Relaxed structures: Fm-3m MgO(100) on P4/nmm LaOBr(001)

10 cells of MgO(100) on 5 of LaOBr(001), with [021] along [120]; the film is strained by −1.0% and −1.0% in the plane and +0.8% along its normal. The learned potential PET-MAD placed the film on the substrate, for up to three pairs of terminations. DFT then relaxed up to 6 Å on each side of the interface, with the rest of the substrate held and the rest of the film rigid, and the same atoms of each slab alone.

The interface (30 Br, 30 La, 90 Mg and 120 O atoms), relaxed in r2SCAN+rVV10:
270
Lattice="4.1433 8.2866 0 -8.2866 4.1433 0 0 0 53.76" pbc="T T F"
Br -6.216 4.146 6.764
Br -2.073 4.146 6.764
Br 2.07 4.146 6.764
Br -2.073 8.29 6.764
Br 2.07 8.29 6.764
La -4.14 2.072 8.352
La 0.003 2.072 8.352
La -4.14 6.215 8.352
La 0.003 6.215 8.352
La -4.14 10.358 8.352
O -2.067 2.072 9.547
O -8.28 4.145 9.549
O -4.136 4.145 9.549
O 0.007 4.145 9.549
O -6.21 6.216 9.547
O -2.067 6.216 9.547
O 2.076 6.216 9.547
O -4.136 8.289 9.549
O 0.007 8.289 9.549
O -2.067 10.359 9.547
La -6.214 4.146 10.75
La -2.071 4.146 10.75
La 2.073 4.146 10.75
La -2.07 8.289 10.75
La 2.073 8.289 10.75
Br -4.143 2.072 12.241
Br 0 2.072 12.241
Br -4.143 6.215 12.241
Br 0 6.215 12.241
Br -4.143 10.358 12.241
Br -6.215 4.143 14.266
Br -2.072 4.143 14.266
Br 2.072 4.143 14.266
Br -2.072 8.287 14.266
Br 2.072 8.287 14.266
La -4.143 2.072 15.76
La 0 2.072 15.76
La -4.143 6.215 15.76
La 0 6.215 15.76
La -4.143 10.358 15.76
O 0 0 16.954
O -2.072 2.072 16.954
O -4.143 4.143 16.954
O 0 4.143 16.954
O -6.215 6.215 16.954
O -2.072 6.215 16.954
O 2.072 6.215 16.954
O -4.143 8.287 16.954
O 0 8.287 16.954
O -2.072 10.358 16.954
La -6.215 4.143 18.149
La -2.072 4.143 18.149
La 2.072 4.143 18.149
La -2.072 8.287 18.149
La 2.072 8.287 18.149
Br -4.143 2.072 19.642
Br 0 2.072 19.642
Br -4.143 6.215 19.642
Br 0 6.215 19.642
Br -4.143 10.358 19.642
Br -6.215 4.143 21.668
Br -2.072 4.143 21.668
Br 2.072 4.143 21.668
Br -2.072 8.287 21.668
Br 2.072 8.287 21.668
La -4.144 2.071 23.148
La -0.001 2.07 23.146
La 0.001 6.215 23.143
La -4.144 10.36 23.146
La -4.146 6.213 23.154
O -2.072 2.073 24.334
O -8.285 4.143 24.337
O -4.143 4.139 24.34
O 0 4.143 24.347
O -6.22 6.215 24.34
O -2.068 6.214 24.338
O 2.071 6.213 24.332
O -4.144 8.29 24.338
O -0.003 8.287 24.333
O -2.073 10.358 24.351
La -6.224 4.145 25.534
La -2.074 4.139 25.524
La 2.072 4.149 25.524
La -2.067 8.284 25.523
La 2.07 8.286 25.537
Br -4.146 6.213 27.049
Br -0.015 2.04 27.082
Br -4.114 2.056 27.081
Br 0.019 6.245 27.08
Br -4.178 10.374 27.082
O -1.617 2.925 30.146
O -7.399 3.749 30.135
O 1.709 5.39 30.144
O 2.117 8.301 30.093
O -0.792 8.709 30.148
Mg -0.361 1.265 30.153
Mg -3.276 1.678 30.159
O -4.516 3.342 30.18
Mg 0.046 4.158 30.205
Mg -2.861 4.577 30.236
Mg -5.748 4.994 30.232
O -1.21 5.808 30.183
O -4.096 6.229 30.234
O -6.984 6.651 30.177
Mg 0.454 7.05 30.159
Mg -2.445 7.464 30.236
Mg -5.332 7.881 30.233
O -3.675 9.116 30.178
Mg -2.025 10.373 30.203
Mg -4.917 10.781 30.153
O -0.372 1.255 32.28
O -3.267 1.666 32.282
Mg -1.612 2.909 32.288
Mg -4.512 3.326 32.3
Mg -7.417 3.745 32.291
O 0.047 4.157 32.299
O -2.852 4.566 32.318
O -5.761 4.984 32.315
Mg 1.706 5.405 32.287
Mg -1.193 5.814 32.301
Mg -4.097 6.229 32.319
Mg -7.001 6.644 32.298
O 0.466 7.059 32.282
O -2.433 7.474 32.317
O -5.342 7.893 32.316
Mg 2.119 8.3 32.27
Mg -0.777 8.714 32.289
Mg -3.682 9.133 32.299
O -2.026 10.373 32.298
O -4.926 10.793 32.28
Mg -0.37 1.256 34.407
Mg -3.266 1.669 34.406
O -1.61 2.911 34.407
O -4.511 3.326 34.41
O -7.415 3.743 34.407
Mg 0.047 4.157 34.409
Mg -2.852 4.569 34.413
Mg -5.757 4.984 34.413
O 1.704 5.404 34.407
O -1.193 5.815 34.41
O -4.097 6.229 34.415
O -7 6.643 34.41
Mg 0.464 7.059 34.406
Mg -2.437 7.474 34.413
Mg -5.342 7.889 34.412
O 2.119 8.301 34.402
O -0.779 8.716 34.407
O -3.683 9.133 34.41
Mg -2.025 10.372 34.41
Mg -4.927 10.789 34.407
O -0.368 1.257 36.52
O -3.268 1.671 36.52
Mg -1.611 2.914 36.52
Mg -4.511 3.329 36.52
Mg -7.412 3.743 36.52
O 0.046 4.157 36.52
O -2.854 4.572 36.52
O -5.754 4.986 36.52
Mg 1.704 5.4 36.52
Mg -1.196 5.815 36.52
Mg -4.097 6.229 36.52
Mg -6.997 6.643 36.52
O 0.461 7.058 36.52
O -2.439 7.472 36.52
O -5.34 7.886 36.52
Mg 2.118 8.301 36.52
Mg -0.782 8.715 36.52
Mg -3.683 9.129 36.52
O -2.025 10.372 36.52
O -4.925 10.787 36.52
Mg -0.368 1.257 38.629
Mg -3.268 1.671 38.629
O -1.611 2.914 38.629
O -4.511 3.329 38.629
O -7.412 3.743 38.629
Mg 0.046 4.157 38.629
Mg -2.854 4.572 38.629
Mg -5.754 4.986 38.629
O 1.704 5.4 38.629
O -1.196 5.815 38.629
O -4.097 6.229 38.629
O -6.997 6.643 38.629
Mg 0.461 7.058 38.629
Mg -2.439 7.472 38.629
Mg -5.34 7.886 38.629
O 2.118 8.301 38.629
O -0.782 8.715 38.629
O -3.683 9.129 38.629
Mg -2.025 10.372 38.629
Mg -4.925 10.787 38.629
O -0.368 1.257 40.739
O -3.268 1.671 40.739
Mg -1.611 2.914 40.739
Mg -4.511 3.329 40.739
Mg -7.412 3.743 40.739
O 0.046 4.157 40.739
O -2.854 4.572 40.739
O -5.754 4.986 40.739
Mg 1.704 5.4 40.739
Mg -1.196 5.815 40.739
Mg -4.097 6.229 40.739
Mg -6.997 6.643 40.739
O 0.461 7.058 40.739
O -2.439 7.472 40.739
O -5.34 7.886 40.739
Mg 2.118 8.301 40.739
Mg -0.782 8.715 40.739
Mg -3.683 9.129 40.739
O -2.025 10.372 40.739
O -4.925 10.787 40.739
O -1.613 2.914 42.832
O -4.513 3.329 42.832
O -7.413 3.743 42.832
O 1.702 5.4 42.832
O -1.198 5.814 42.832
O -4.099 6.229 42.832
O -6.999 6.643 42.832
O 2.116 8.3 42.832
O -0.784 8.715 42.832
O -3.684 9.129 42.832
Mg -0.37 1.257 42.851
Mg -3.27 1.671 42.851
Mg 0.045 4.157 42.851
Mg -2.856 4.572 42.851
Mg -5.756 4.986 42.851
Mg 0.459 7.058 42.851
Mg -2.441 7.472 42.851
Mg -5.342 7.886 42.851
Mg -2.027 10.372 42.851
Mg -4.927 10.787 42.851
O -0.371 1.257 44.937
O -3.271 1.671 44.937
O 0.043 4.157 44.937
O -2.857 4.571 44.937
O -5.757 4.986 44.937
O 0.458 7.057 44.937
O -2.443 7.472 44.937
O -5.343 7.886 44.937
O -2.028 10.372 44.937
O -4.928 10.786 44.937
Mg -1.613 2.914 44.956
Mg -4.514 3.329 44.956
Mg -7.414 3.743 44.956
Mg 1.701 5.4 44.956
Mg -1.199 5.815 44.956
Mg -4.099 6.229 44.956
Mg -7 6.643 44.956
Mg 2.116 8.301 44.956
Mg -0.785 8.715 44.956
Mg -3.685 9.129 44.956
Mg -0.371 1.257 47.056
Mg -3.271 1.671 47.056
O -1.613 2.914 47.069
O -4.514 3.329 47.069
O -7.414 3.743 47.069
Mg 0.044 4.157 47.056
Mg -2.857 4.572 47.056
Mg -5.757 4.986 47.056
O 1.701 5.4 47.069
O -1.199 5.815 47.069
O -4.099 6.229 47.069
O -7 6.643 47.069
Mg 0.458 7.058 47.056
Mg -2.442 7.472 47.056
Mg -5.343 7.886 47.056
O 2.115 8.301 47.069
O -0.785 8.715 47.069
O -3.685 9.129 47.069
Mg -2.028 10.372 47.056
Mg -4.928 10.787 47.056

The strained slab of Fm-3m MgO(100) alone (90 Mg and 90 O atoms), relaxed in r2SCAN+rVV10:
180
Lattice="4.1433 8.2866 0 -8.2866 4.1433 0 0 0 30.24" pbc="T T F"
O -1.613 2.914 6.647
O -4.513 3.328 6.647
O -7.413 3.743 6.647
O 1.702 5.4 6.647
O -1.199 5.814 6.647
O -4.099 6.229 6.647
O -6.999 6.643 6.647
O 2.116 8.3 6.647
O -0.784 8.714 6.647
O -3.685 9.129 6.647
Mg -0.37 1.256 6.687
Mg -3.27 1.671 6.687
Mg 0.044 4.157 6.687
Mg -2.856 4.571 6.687
Mg -5.756 4.986 6.687
Mg 0.459 7.057 6.687
Mg -2.441 7.471 6.687
Mg -5.342 7.886 6.687
Mg -2.027 10.372 6.687
Mg -4.928 10.786 6.687
O -0.37 1.257 8.787
O -3.27 1.671 8.787
Mg -1.613 2.914 8.78
Mg -4.513 3.328 8.78
Mg -7.413 3.743 8.78
O 0.045 4.157 8.787
O -2.856 4.571 8.787
O -5.756 4.986 8.787
Mg 1.702 5.4 8.78
Mg -1.198 5.814 8.78
Mg -4.099 6.229 8.78
Mg -6.999 6.643 8.78
O 0.459 7.057 8.787
O -2.441 7.472 8.787
O -5.342 7.886 8.787
Mg 2.116 8.3 8.78
Mg -0.784 8.714 8.78
Mg -3.684 9.129 8.78
O -2.027 10.372 8.787
O -4.927 10.786 8.787
Mg -0.37 1.257 10.898
Mg -3.27 1.671 10.898
O -1.613 2.914 10.898
O -4.513 3.328 10.898
O -7.413 3.743 10.898
Mg 0.045 4.157 10.898
Mg -2.856 4.571 10.898
Mg -5.756 4.986 10.898
O 1.702 5.4 10.898
O -1.198 5.814 10.898
O -4.099 6.228 10.898
O -6.999 6.643 10.898
Mg 0.459 7.057 10.898
Mg -2.441 7.472 10.898
Mg -5.342 7.886 10.898
O 2.116 8.3 10.898
O -0.784 8.714 10.898
O -3.684 9.129 10.898
Mg -2.027 10.372 10.898
Mg -4.927 10.786 10.898
O -0.37 1.256 13.011
O -3.27 1.671 13.011
Mg -1.613 2.914 13.011
Mg -4.513 3.328 13.011
Mg -7.413 3.742 13.011
O 0.045 4.157 13.011
O -2.855 4.571 13.011
O -5.756 4.986 13.011
Mg 1.702 5.4 13.011
Mg -1.198 5.814 13.011
Mg -4.098 6.229 13.011
Mg -6.999 6.643 13.011
O 0.459 7.057 13.011
O -2.441 7.471 13.011
O -5.341 7.886 13.011
Mg 2.116 8.3 13.011
Mg -0.784 8.714 13.011
Mg -3.684 9.129 13.011
O -2.027 10.372 13.011
O -4.927 10.786 13.011
Mg -0.37 1.256 15.12
Mg -3.27 1.671 15.12
O -1.613 2.914 15.12
O -4.513 3.328 15.12
O -7.413 3.742 15.12
Mg 0.045 4.157 15.12
Mg -2.855 4.571 15.12
Mg -5.756 4.986 15.12
O 1.702 5.4 15.12
O -1.198 5.814 15.12
O -4.098 6.229 15.12
O -6.999 6.643 15.12
Mg 0.459 7.057 15.12
Mg -2.441 7.471 15.12
Mg -5.341 7.886 15.12
O 2.116 8.3 15.12
O -0.784 8.714 15.12
O -3.684 9.129 15.12
Mg -2.027 10.372 15.12
Mg -4.927 10.786 15.12
O -0.37 1.256 17.229
O -3.27 1.671 17.229
Mg -1.613 2.914 17.229
Mg -4.513 3.328 17.229
Mg -7.413 3.742 17.229
O 0.045 4.157 17.229
O -2.855 4.571 17.229
O -5.756 4.986 17.229
Mg 1.702 5.4 17.229
Mg -1.198 5.814 17.229
Mg -4.098 6.229 17.229
Mg -6.999 6.643 17.229
O 0.459 7.057 17.229
O -2.441 7.471 17.229
O -5.341 7.886 17.229
Mg 2.116 8.3 17.229
Mg -0.784 8.714 17.229
Mg -3.684 9.129 17.229
O -2.027 10.372 17.229
O -4.927 10.786 17.229
Mg -0.371 1.256 19.341
Mg -3.272 1.671 19.341
O -1.614 2.914 19.323
O -4.515 3.328 19.323
O -7.415 3.742 19.323
Mg 0.043 4.157 19.341
Mg -2.857 4.571 19.341
Mg -5.758 4.985 19.341
O 1.7 5.4 19.323
O -1.2 5.814 19.323
O -4.1 6.228 19.323
O -7.001 6.643 19.323
Mg 0.458 7.057 19.341
Mg -2.443 7.471 19.341
Mg -5.343 7.886 19.341
O 2.115 8.3 19.323
O -0.786 8.714 19.323
O -3.686 9.129 19.323
Mg -2.029 10.372 19.341
Mg -4.929 10.786 19.341
O -0.373 1.256 21.427
O -3.273 1.671 21.427
Mg -1.615 2.914 21.446
Mg -4.515 3.328 21.446
Mg -7.416 3.743 21.446
O 0.042 4.157 21.427
O -2.858 4.571 21.427
O -5.759 4.985 21.427
Mg 1.7 5.4 21.446
Mg -1.201 5.814 21.446
Mg -4.101 6.229 21.446
Mg -7.001 6.643 21.446
O 0.456 7.057 21.427
O -2.444 7.471 21.427
O -5.345 7.886 21.427
Mg 2.114 8.3 21.446
Mg -0.786 8.714 21.446
Mg -3.687 9.129 21.446
O -2.03 10.371 21.427
O -4.93 10.786 21.427
Mg -0.372 1.257 23.547
Mg -3.273 1.671 23.547
Mg 0.042 4.157 23.547
Mg -2.858 4.571 23.547
Mg -5.759 4.986 23.547
Mg 0.456 7.057 23.547
Mg -2.444 7.471 23.547
Mg -5.344 7.886 23.547
Mg -2.03 10.372 23.547
Mg -4.93 10.786 23.547
O -1.615 2.914 23.56
O -4.515 3.328 23.56
O -7.416 3.743 23.56
O 1.7 5.4 23.56
O -1.201 5.814 23.56
O -4.101 6.229 23.56
O -7.001 6.643 23.56
O 2.114 8.3 23.56
O -0.786 8.714 23.56
O -3.687 9.129 23.56
